Relaxed structures: P-6m2 NbN(10-10) on Im-3m Nb(100)

5 cells of NbN(10-10) on 4 of Nb(100), with [2-423] along [001]; the film is strained by +2.6% and −0.1% in the plane and −0.6% along its normal. The learned potential PET-MAD placed the film on the substrate, for up to three pairs of terminations. DFT then relaxed up to 6 Å on each side of the interface, with the rest of the substrate held and the rest of the film rigid, and the same atoms of each slab alone.

The strained slab of P-6m2 NbN(10-10) alone (25 N and 25 Nb atoms), relaxed in r2SCAN+rVV10:
50
Lattice="6.5885 0 0 0 6.5885 0 0 0 24" pbc="T T F"
N 5.281 1.026 6.639
N 1.328 2.343 6.639
N 3.963 3.661 6.639
N 0.01 4.979 6.639
N 2.645 6.297 6.639
Nb 0.668 0.367 7.212
Nb 3.304 1.685 7.212
Nb 5.939 3.003 7.212
Nb 1.986 4.32 7.212
Nb 4.622 5.638 7.212
N 3.963 0.367 8.982
N 0.01 1.684 8.982
N 2.645 3.002 8.982
N 5.281 4.32 8.982
N 1.328 5.638 8.982
Nb 1.987 1.026 9.811
Nb 4.622 2.343 9.811
Nb 0.669 3.661 9.811
Nb 3.304 4.979 9.811
Nb 5.94 6.296 9.811
N 5.282 1.026 11.516
N 1.329 2.344 11.516
N 3.964 3.661 11.516
N 0.011 4.979 11.516
N 2.647 6.297 11.516
Nb 0.667 0.366 12.361
Nb 3.302 1.684 12.361
Nb 5.938 3.002 12.361
Nb 1.984 4.319 12.361
Nb 4.62 5.637 12.361
N 3.959 0.366 14.052
N 0.006 1.683 14.052
N 2.641 3.001 14.052
N 5.277 4.319 14.052
N 1.324 5.636 14.052
Nb 1.983 1.024 14.907
Nb 4.618 2.341 14.907
Nb 0.665 3.659 14.907
Nb 3.3 4.977 14.907
Nb 5.936 6.295 14.907
N 5.277 1.025 16.594
N 1.324 2.342 16.594
N 3.959 3.66 16.594
N 0.006 4.978 16.594
N 2.642 6.295 16.594
Nb 0.667 0.369 17.4
Nb 3.302 1.687 17.4
Nb 5.937 3.004 17.4
Nb 1.984 4.322 17.4
Nb 4.62 5.64 17.4
